Relaxed surfaces of Si2Zr2SSe (P4mm)

Miller indices refer to the conventional cell with roughly a = 3.6 Å, c = 8.3 Å. A slab's termination, or an adsorbate's site, needn't be the most stable one. Unless it was free, the lattice is the bulk crystal's, which may come from another functional.

A (001) slab (2 S, 2 Se, 4 Si and 4 Zr atoms), relaxed in r2SCAN with the first 4 atoms held:
12
Lattice="3.5778 0 0 0 3.5778 0 0 0 29.6801" pbc="T T F"
Zr 0 0 12.886
S 1.789 1.789 13.777
Se 0 0 15.904
Zr 1.789 1.789 16.95
Se 0 0 7.396
Zr 1.789 1.789 8.549
Si 1.789 0 10.701
Si 0 1.789 10.701
Si 1.789 0 19.113
Si 0 1.789 19.113
Zr 0 0 21.272
S 1.789 1.789 22.231

A (111) slab (5 S, 5 Se, 10 Si and 10 Zr atoms), relaxed in r2SCAN with the first 8 atoms held:
30
Lattice="5.0598 0 0 2.5299 8.7761 0 0 0 25.8616" pbc="T T F"
Zr 5.06 5.227 11.094
Zr 5.06 0.606 12.345
S 2.53 1.459 12.602
Si 3.795 6.932 12.928
Si 6.325 6.932 12.928
Se 5.06 3.496 13.215
Zr 2.53 4.498 13.517
Zr 5.06 8.653 14.768
S 2.53 2.824 7.671
Zr 5.06 2.115 7.852
Si 3.801 8.425 8.1
Si 6.319 8.425 8.1
Se 5.06 5.039 8.187
Zr 2.53 5.945 8.677
Zr 2.53 1.374 9.991
S 5.06 2.269 10.298
Si 3.791 7.675 10.467
Si 6.329 7.675 10.467
Se 2.53 4.258 10.772
S 5.06 0.732 15.045
Si 3.793 6.178 15.395
Si 6.326 6.178 15.395
Se 2.53 2.709 15.554
Zr 5.06 3.71 15.925
Zr 2.53 7.983 17.122
S 2.53 0.037 17.472
Si 3.808 5.449 17.77
Si 6.311 5.449 17.77
Zr 2.53 2.99 18.108
Se 5.06 2.114 18.387

A (101) slab (5 S, 5 Se, 10 Si and 10 Zr atoms), relaxed in r2SCAN with the first 14 atoms held:
30
Lattice="3.5778 0 0 0 9.1335 0 0 0 30.6468" pbc="T T F"
Zr 1.789 3.621 12.035
Zr 0 8.314 12.089
Si 0 5.61 12.882
Se 0 1.957 13.271
S 1.789 8.433 14.084
Si 1.789 4.909 14.528
Zr 1.789 2.219 15.327
Zr 0 6.913 15.381
Si 0 4.208 16.174
Se 0 0.556 16.563
S 1.789 7.032 17.376
Si 1.789 3.507 17.82
Zr 1.789 0.818 18.619
Zr 0 5.511 18.673
S 1.789 2.175 7.577
Si 1.789 7.557 7.903
Zr 0 0.703 8.749
Zr 1.789 4.972 8.788
Si 0 7.025 9.487
Se 0 3.36 10.006
S 1.789 0.681 10.766
Si 1.789 6.297 11.23
Si 0 2.809 19.455
Se 0 8.299 19.923
S 1.789 5.647 20.639
Si 1.789 2.079 21.211
Zr 0 4.199 21.849
Zr 1.789 8.42 22.011
Si 0 1.56 22.794
Se 0 6.798 23.279

A (212) slab (7 S, 7 Se, 14 Si and 14 Zr atoms), relaxed in r2SCAN with the first 16 atoms held:
42
Lattice="8.0003 0 0 1.6001 8.9922 0 0 0 25.4764" pbc="T T F"
Zr 3.2 0.262 10.921
Si 1.6 2.583 10.894
Si 4 2.867 11.642
Zr 2.4 5.172 11.62
Se 4.8 6.435 11.995
S 7.2 8.707 11.986
Zr 8 0.832 12.417
Si 6.4 3.152 12.389
Si 0.8 3.437 13.137
Zr 7.2 5.741 13.115
S 2.4 0.284 13.481
Se 1.6 7.004 13.491
Zr 4.8 1.401 13.912
Si 3.2 3.721 13.884
Si 5.6 4.006 14.632
Zr 4 6.311 14.611
S 8.876 6.967 7.576
Si 8.119 1.562 7.901
Zr 3.046 8.04 8.257
Si 2.388 1.761 8.708
Zr 0.89 4.093 8.672
Se 3.315 5.216 8.886
S 5.55 7.699 8.86
Si 4.774 2.038 9.367
Zr 7.958 8.659 9.425
Si 7.194 2.311 10.055
Zr 5.572 4.601 10.155
Se 7.973 5.855 10.482
S 2.348 8.119 10.588
Se 6.451 7.586 14.913
S 7.229 0.832 15.002
Zr 1.659 1.909 15.337
Si 8.008 4.255 15.472
Zr 8.819 6.886 16.141
Si 2.426 4.541 16.157
S 3.94 1.386 16.464
Zr 6.262 2.428 16.795
Si 4.805 4.843 16.828
Se 3.209 8.06 16.756
Zr 5.757 7.541 17.361
Si 7.08 5.008 17.624
Se 7.969 8.734 18.141

A (110) slab (10 S, 10 Se, 20 Si and 20 Zr atoms), relaxed in r2SCAN:
60
Lattice="5.0598 0 0 0 16.8071 0 0 0 27.6496" pbc="T T F"
Si 1.264 0.127 7.599
Si 3.796 0.127 7.599
Se 2.53 5.3 8.461
Se 2.53 13.572 8.502
S 0 11.185 8.678
Zr 0 14.697 8.716
S 0 3.199 8.793
Zr 2.53 2.308 8.882
Zr 0 6.007 9.01
Zr 2.53 10.633 9.053
Si 1.26 0.023 10.003
Si 3.8 0.023 10.003
Si 1.273 8.299 9.987
Si 3.787 8.299 9.987
Se 0 13.553 11.178
Zr 2.53 14.599 11.175
Zr 0 2.205 11.317
S 2.53 3.12 11.329
Zr 2.53 6.148 11.344
Zr 0 10.506 11.319
S 2.53 11.435 11.349
Se 0 5.119 11.42
Si 1.272 16.775 12.541
Si 3.788 16.775 12.541
Si 1.264 8.329 12.557
Si 3.796 8.329 12.557
Se 2.53 13.575 13.74
Zr 0 14.597 13.735
Zr 2.53 2.136 13.821
Zr 2.53 10.539 13.828
S 0 11.438 13.794
S 0 3.034 13.855
Se 2.53 5.171 13.91
Zr 0 6.193 13.914
Si 1.272 8.371 15.109
Si 3.788 8.371 15.109
Si 1.264 16.733 15.093
Si 3.796 16.733 15.093
Se 0 13.523 16.23
Zr 0 2.103 16.33
S 2.53 3.032 16.3
Zr 0 10.609 16.333
S 2.53 11.524 16.32
Zr 2.53 14.552 16.306
Se 0 5.149 16.471
Zr 2.53 6.195 16.474
Si 1.26 8.427 17.647
Si 3.8 8.427 17.647
Si 1.273 16.703 17.663
Si 3.787 16.703 17.663
Zr 2.53 2.23 18.597
Zr 0 14.411 18.64
Zr 2.53 10.712 18.768
Zr 0 6.293 18.933
S 0 11.602 18.857
S 0 2.781 18.972
Se 2.53 5.169 19.148
Se 2.53 13.703 19.189
Si 1.264 8.531 20.051
Si 3.796 8.531 20.051

A (110) slab (5 S, 5 Se, 10 Si and 10 Zr atoms), relaxed in r2SCAN with the first 12 atoms held:
30
Lattice="5.0598 0 0 0 8.4035 0 0 0 26.3846" pbc="T T F"
Si 1.265 8.382 11.295
Si 3.795 8.382 11.295
Zr 0 2.156 12.56
S 2.53 3.047 12.56
Se 0 5.174 12.56
Zr 2.53 6.22 12.56
Si 1.265 8.382 13.825
Si 3.795 8.382 13.825
Zr 2.53 2.156 15.09
S 0 3.047 15.09
Se 2.53 5.174 15.09
Zr 0 6.22 15.09
Se 0 5.333 7.197
S 2.53 2.98 7.442
Zr 2.53 6.145 7.701
Zr 0 2.299 7.794
Si 1.265 8.391 8.689
Si 3.795 8.391 8.689
Zr 0 6.228 10.024
Zr 2.53 2.152 10.073
S 0 3.116 10.078
Se 2.53 5.141 10.05
Si 1.271 8.373 16.365
Si 3.789 8.373 16.365
Zr 0 2.247 17.513
S 2.53 3.122 17.607
Zr 2.53 6.151 17.589
Se 0 5.159 17.819
Si 1.267 0.009 18.761
Si 3.793 0.009 18.761
